Relaxed structures: Fm-3m Al(100) on P6/mmm NdGa2(10-11)

12 cells of Al(100) on 4 of NdGa2(10-11), with [011] along [1-210]; the film is strained by +0.3% and +0.3% in the plane and −0.2% along its normal. The learned potential PET-MAD placed the film on the substrate, for up to three pairs of terminations. DFT then relaxed up to 6 Å on each side of the interface, with the rest of the substrate held and the rest of the film rigid, and the same atoms of each slab alone.

The interface (Al72Ga40Nd20), relaxed in r2SCAN+rVV10:
132
Lattice="-8.464 0 0 0 -11.2889 0 0 0 38.4" pbc="T T F"
Ga -6.354 -7.45 7.065
Ga -2.123 -7.45 7.065
Ga -4.239 -1.806 7.065
Ga -0.006 -1.806 7.065
Nd -4.237 -9.616 7.286
Nd -0.005 -9.616 7.286
Nd -6.353 -3.972 7.286
Nd -2.121 -3.972 7.286
Ga -4.238 -6.411 7.794
Ga -0.006 -6.411 7.794
Ga -6.354 -0.766 7.794
Ga -2.122 -0.766 7.794
Ga -6.354 -10.27 9.585
Ga -2.122 -10.27 9.585
Ga -4.237 -4.625 9.585
Ga -0.005 -4.625 9.585
Nd -6.342 -7.082 10.267
Nd -2.11 -7.082 10.267
Nd -8.458 -1.438 10.267
Nd -4.226 -1.438 10.267
Ga -4.237 -9.526 10.623
Ga -0.005 -9.526 10.623
Ga -6.354 -3.882 10.623
Ga -2.122 -3.882 10.623
Ga -4.232 -7.978 12.568
Ga 0 -7.978 12.568
Ga -6.348 -2.334 12.568
Ga -2.116 -2.334 12.568
Nd -6.348 -10.404 13.033
Nd -2.116 -10.404 13.033
Nd -4.232 -4.76 13.033
Nd 0 -4.76 13.033
Ga -6.348 -7.185 13.498
Ga -2.116 -7.185 13.498
Ga -4.232 -1.541 13.498
Ga 0 -1.541 13.498
Ga -0.009 -11.242 15.339
Ga -6.351 -5.595 15.346
Ga -2.105 -5.591 15.332
Ga -4.23 -11.243 15.352
Nd -4.228 -8.023 15.852
Nd -0.003 -8.019 15.859
Nd -6.354 -2.377 15.851
Nd -2.113 -2.373 15.857
Ga -6.362 -10.469 16.271
Ga -2.111 -10.471 16.302
Ga -4.22 -4.831 16.268
Ga -0.002 -4.835 16.307
Ga -6.375 -8.799 18.079
Ga -2.07 -8.847 18.131
Ga -0.037 -3.209 18.127
Ga -4.214 -3.147 18.063
Nd -4.317 -11.258 18.549
Nd -8.412 -11.275 18.567
Nd -6.244 -5.613 18.552
Nd -2.189 -5.626 18.564
Ga -4.226 -8.055 19.058
Ga -6.352 -2.399 19.07
Ga -8.439 -7.895 19.198
Ga -2.143 -2.277 19.178
Al -3.991 -3.926 20.81
Al -6.726 -9.586 20.86
Al -1.113 -9.61 21.078
Al -1.141 -3.966 21.115
Al -3.923 -9.6 21.225
Al -3.979 -6.637 21.15
Al -6.795 -3.96 21.211
Al -6.733 -1.008 21.166
Al -6.799 -6.774 21.308
Al -1.148 -6.723 21.265
Al -3.915 -1.137 21.322
Al -1.103 -1.066 21.252
Al -8.146 -10.94 23.122
Al -8.19 -8.22 23.114
Al -5.364 -8.193 23.088
Al -2.545 -8.158 23.101
Al -5.339 -5.329 23.146
Al -2.575 -5.3 23.126
Al -5.352 -2.559 23.09
Al -2.523 -2.574 23.116
Al -8.17 -2.511 23.102
Al -5.374 -10.979 23.153
Al -2.513 -10.995 23.172
Al -8.197 -5.355 23.173
Al -6.763 -9.575 25.129
Al -3.946 -9.575 25.139
Al -1.129 -9.575 25.137
Al -3.952 -6.753 25.125
Al -1.126 -6.751 25.117
Al -6.769 -6.75 25.12
Al -6.769 -3.93 25.14
Al -3.951 -3.931 25.128
Al -1.121 -3.931 25.139
Al -6.762 -1.109 25.122
Al -3.946 -1.106 25.122
Al -1.125 -1.107 25.118
Al -8.179 -10.993 27.139
Al -5.357 -10.993 27.139
Al -2.536 -10.993 27.139
Al -8.179 -8.17 27.139
Al -5.357 -8.17 27.139
Al -2.536 -8.17 27.139
Al -8.179 -5.348 27.139
Al -5.357 -5.348 27.139
Al -2.536 -5.348 27.139
Al -8.179 -2.526 27.139
Al -5.357 -2.526 27.139
Al -2.536 -2.526 27.139
Al -6.77 -9.583 29.147
Al -3.949 -9.583 29.147
Al -1.128 -9.583 29.147
Al -6.77 -6.761 29.147
Al -3.949 -6.761 29.147
Al -1.128 -6.761 29.147
Al -6.77 -3.938 29.147
Al -3.949 -3.938 29.147
Al -1.128 -3.938 29.147
Al -6.77 -1.116 29.147
Al -3.949 -1.116 29.147
Al -1.128 -1.116 29.147
Al -8.181 -10.996 31.172
Al -5.359 -10.996 31.172
Al -2.538 -10.996 31.172
Al -8.181 -8.174 31.172
Al -5.359 -8.174 31.172
Al -2.538 -8.174 31.172
Al -8.181 -5.351 31.172
Al -5.359 -5.351 31.172
Al -2.538 -5.351 31.172
Al -8.181 -2.529 31.172
Al -5.359 -2.529 31.172
Al -2.538 -2.529 31.172

The strained slab of Fm-3m Al(100) alone (Al72), relaxed in r2SCAN+rVV10:
72
Lattice="-8.464 0 0 0 -11.2889 0 0 0 24" pbc="T T F"
Al -6.768 -9.617 6.964
Al -3.947 -9.617 6.964
Al -1.125 -9.617 6.964
Al -6.768 -6.795 6.964
Al -3.947 -6.795 6.964
Al -1.125 -6.795 6.964
Al -6.768 -3.972 6.964
Al -3.947 -3.972 6.964
Al -1.125 -3.972 6.964
Al -6.768 -1.15 6.964
Al -3.947 -1.15 6.964
Al -1.125 -1.15 6.964
Al -8.179 -11.028 8.971
Al -5.357 -11.028 8.971
Al -2.536 -11.028 8.971
Al -8.179 -8.206 8.971
Al -5.357 -8.206 8.971
Al -2.536 -8.206 8.971
Al -8.179 -5.383 8.971
Al -5.357 -5.383 8.971
Al -2.536 -5.383 8.971
Al -8.179 -2.561 8.971
Al -5.357 -2.561 8.971
Al -2.536 -2.561 8.971
Al -6.768 -9.617 10.97
Al -3.946 -9.617 10.97
Al -1.125 -9.617 10.97
Al -6.768 -6.794 10.97
Al -3.946 -6.794 10.97
Al -1.125 -6.794 10.97
Al -6.768 -3.972 10.97
Al -3.946 -3.972 10.97
Al -1.125 -3.972 10.97
Al -6.768 -1.15 10.97
Al -3.946 -1.15 10.97
Al -1.125 -1.15 10.97
Al -8.178 -11.027 13.008
Al -5.357 -11.027 13.008
Al -2.535 -11.027 13.008
Al -8.178 -8.205 13.008
Al -5.357 -8.205 13.008
Al -2.535 -8.205 13.008
Al -8.178 -5.383 13.008
Al -5.357 -5.383 13.008
Al -2.535 -5.383 13.008
Al -8.178 -2.561 13.008
Al -5.357 -2.561 13.008
Al -2.535 -2.561 13.008
Al -6.77 -9.618 15.017
Al -3.948 -9.618 15.017
Al -1.127 -9.618 15.017
Al -6.77 -6.795 15.017
Al -3.948 -6.795 15.017
Al -1.127 -6.795 15.017
Al -6.77 -3.973 15.017
Al -3.948 -3.973 15.017
Al -1.127 -3.973 15.017
Al -6.77 -1.151 15.017
Al -3.948 -1.151 15.017
Al -1.127 -1.151 15.017
Al -8.18 -11.03 17.041
Al -5.359 -11.03 17.041
Al -2.537 -11.03 17.041
Al -8.18 -8.208 17.041
Al -5.359 -8.208 17.041
Al -2.537 -8.208 17.041
Al -8.18 -5.386 17.041
Al -5.359 -5.386 17.041
Al -2.537 -5.386 17.041
Al -8.18 -2.564 17.041
Al -5.359 -2.564 17.041
Al -2.537 -2.564 17.041
